Relaxed crystal structures

Cu9O2(PO4)4(OH)2 (P-1), relaxed in r2SCAN:
{"group": "P-1", "cell": {"a": 5.911, "b": 8.168, "c": 8.832, "alpha": 113.31, "beta": 102.43, "gamma": 94.37}, "sites": [["Cu", "1a", 0, 0, 0], ["Cu", "2i", 0.0308, 0.3245, 0.3589], ["Cu", "2i", 0.1757, 0.3945, 0.0511], ["Cu", "2i", 0.3183, 0.2177, 0.6798], ["Cu", "2i", 0.4352, 0.1812, 0.2905], ["H", "2i", 0.13, 0.0437, 0.3785], ["P", "2i", 0.1994, 0.753, 0.4061], ["P", "2i", 0.3384, 0.7281, 0.9691], ["O", "2i", 0.008, 0.8268, 0.3148], ["O", "2i", 0.0808, 0.5977, 0.4367], ["O", "2i", 0.154, 0.5675, 0.9454], ["O", "2i", 0.1636, 0.2413, 0.167], ["O", "2i", 0.2221, 0.1691, 0.4343], ["O", "2i", 0.2743, 0.9093, 0.0752], ["O", "2i", 0.331, 0.905, 0.5829], ["O", "2i", 0.3336, 0.7107, 0.7886], ["O", "2i", 0.3667, 0.6748, 0.2956], ["O", "2i", 0.4137, 0.283, 0.9362]]}

Cu(IO3)(OH) (Pnma), relaxed in r2SCAN:
{"group": "Pnma", "cell": {"a": 11.008, "b": 6.771, "c": 4.695}, "sites": [["Cu", "4a", 0, 0, 0], ["I", "4c", 0.239, 0.25, 1.0266], ["O", "4c", 0.0222, 0.25, 0.1948], ["O", "4c", 0.3796, 0.25, 0.8285], ["O", "8d", 0.16, 0.0494, 0.8312], ["H", "4c", 0.9907, 0.25, 0.3905]]}

Cu(OH)F (Cc), relaxed in r2SCAN:
{"group": "Cc", "cell": {"a": 5.057, "b": 3.328, "c": 9.568, "beta": 96.65}, "sites": [["Cu", "4a", 0, 0.2602, 0], ["O", "4a", 0.3109, 0.3049, 0.905], ["H", "4a", 0.2792, 0.3149, 0.8022], ["F", "4a", 0.7222, 0.1746, 0.1238]]}

Cu(OH)F (P212121), relaxed in r2SCAN:
{"group": "P2_12_12_1", "cell": {"a": 4.514, "b": 4.941, "c": 6.176}, "sites": [["Cu", "4a", 0.273, 0.9751, 0.126], ["O", "4a", 0.4927, 0.1353, 0.3781], ["F", "4a", 0.9477, 0.8091, 0.3729], ["H", "4a", 0.6586, 1.0065, 0.3928]]}

Cu(OH)F (Pna21), relaxed in r2SCAN:
{"group": "Pna2_1", "cell": {"a": 5.212, "b": 5.951, "c": 4.475}, "sites": [["Cu", "4a", 0.2747, 0.8798, 0], ["O", "4a", 0.4181, 0.1396, 0.251], ["F", "4a", -0.0129, 0.8695, 0.2691], ["H", "4a", 0.4685, 0.2358, 0.0813]]}

Cu(OH)F (Pna21), relaxed in PBE0:
{"group": "Pna2_1", "cell": {"a": 5.232, "b": 6.002, "c": 4.496}, "sites": [["Cu", "4a", 0.2755, 0.88, 0], ["O", "4a", 0.4196, 0.1408, 0.2494], ["F", "4a", 0.9877, 0.8676, 0.2647], ["H", "4a", 0.4696, 0.2351, 0.0814]]}

Cu(OH)F (P21/c), relaxed in PBE0:
{"group": "P2_1/c", "cell": {"a": 5.084, "b": 6.423, "c": 5.319, "beta": 113.7}, "sites": [["Cu", "4e", 0.0124, 0.122, 0.7411], ["O", "4e", 0.828, 0.1376, 0.3369], ["F", "4e", 0.2682, 0.1146, 0.1251], ["H", "4e", 0.6167, 0.1369, 0.2521]]}

Cu2O(OH)F (Cc), relaxed in r2SCAN:
{"group": "Cc", "cell": {"a": 6.31, "b": 9.483, "c": 6.278, "beta": 127.39}, "sites": [["Cu", "4a", 0, -0.0048, 0.25], ["Cu", "4a", 0.243, 0.7478, 0.2471], ["O", "4a", 0.001, 0.8881, -0.0055], ["O", "4a", 0.2378, 0.8521, 0.5076], ["F", "4a", 0.7704, 0.8549, 0.4939], ["H", "4a", 0.1407, 0.7986, 0.5546]]}

Cu(OH)F (P21/c), relaxed in r2SCAN:
{"group": "P2_1/c", "cell": {"a": 6.079, "b": 4.563, "c": 6.167, "beta": 122.47}, "sites": [["Cu", "2a", 0, 0, 0], ["Cu", "2b", 0.5, 0, 0], ["O", "4e", 0.8121, 0.2239, 0.1129], ["F", "4e", 0.6897, 0.719, 0.8228], ["H", "4e", 0.7634, 0.4031, 0.0103]]}

Cu3(OH)2F4 (P21/c), relaxed in r2SCAN:
{"group": "P2_1/c", "cell": {"a": 9.4, "b": 4.533, "c": 6.083, "beta": 125.14}, "sites": [["Cu", "2a", 0, 0, 0], ["Cu", "4e", 0.335, -0.0111, 0.0309], ["O", "4e", 0.1241, 0.7698, 0.8954], ["F", "4e", 0.2115, 0.277, 0.205], ["F", "4e", 0.5363, 0.2316, 0.1652], ["H", "4e", 0.1584, 0.59, 0.0038]]}

Cu(OH)F (Pc), relaxed in r2SCAN:
{"group": "Pc", "cell": {"a": 3.261, "b": 4.443, "c": 5.468, "beta": 114.49}, "sites": [["Cu", "2a", 0, 0.7699, 0], ["O", "2a", 0.705, 0.021, 0.1626], ["F", "2a", 0.2475, 0.4764, 0.8297], ["H", "2a", 0.5697, 0.187, 0.0379]]}

Cu2(OH)F3 (Pc), relaxed in r2SCANh:
{"group": "Pc", "cell": {"a": 6.132, "b": 4.552, "c": 6.108, "beta": 123.76}, "sites": [["Cu", "2a", 0, 0.7558, 0], ["Cu", "2a", 0.5002, 0.7598, -0.0067], ["O", "2a", 0.8141, 0.9757, 0.1122], ["H", "2a", 0.7644, 0.1544, 0.0081], ["F", "2a", 0.6961, 0.4816, 0.8121], ["F", "2a", 0.3162, -0.0075, 0.1905], ["F", "2a", 0.1852, 0.5451, 0.8795]]}

Cu(OH)F (P21/c), relaxed in r2SCANh:
{"group": "P2_1/c", "cell": {"a": 6.068, "b": 4.553, "c": 6.137, "beta": 122.32}, "sites": [["Cu", "2a", 0, 0, 0], ["Cu", "2b", 0.5, 0, 0], ["O", "4e", 0.8118, 0.2243, 0.1132], ["F", "4e", 0.6884, 0.7208, 0.8239], ["H", "4e", 0.7639, 0.4037, 0.0118]]}
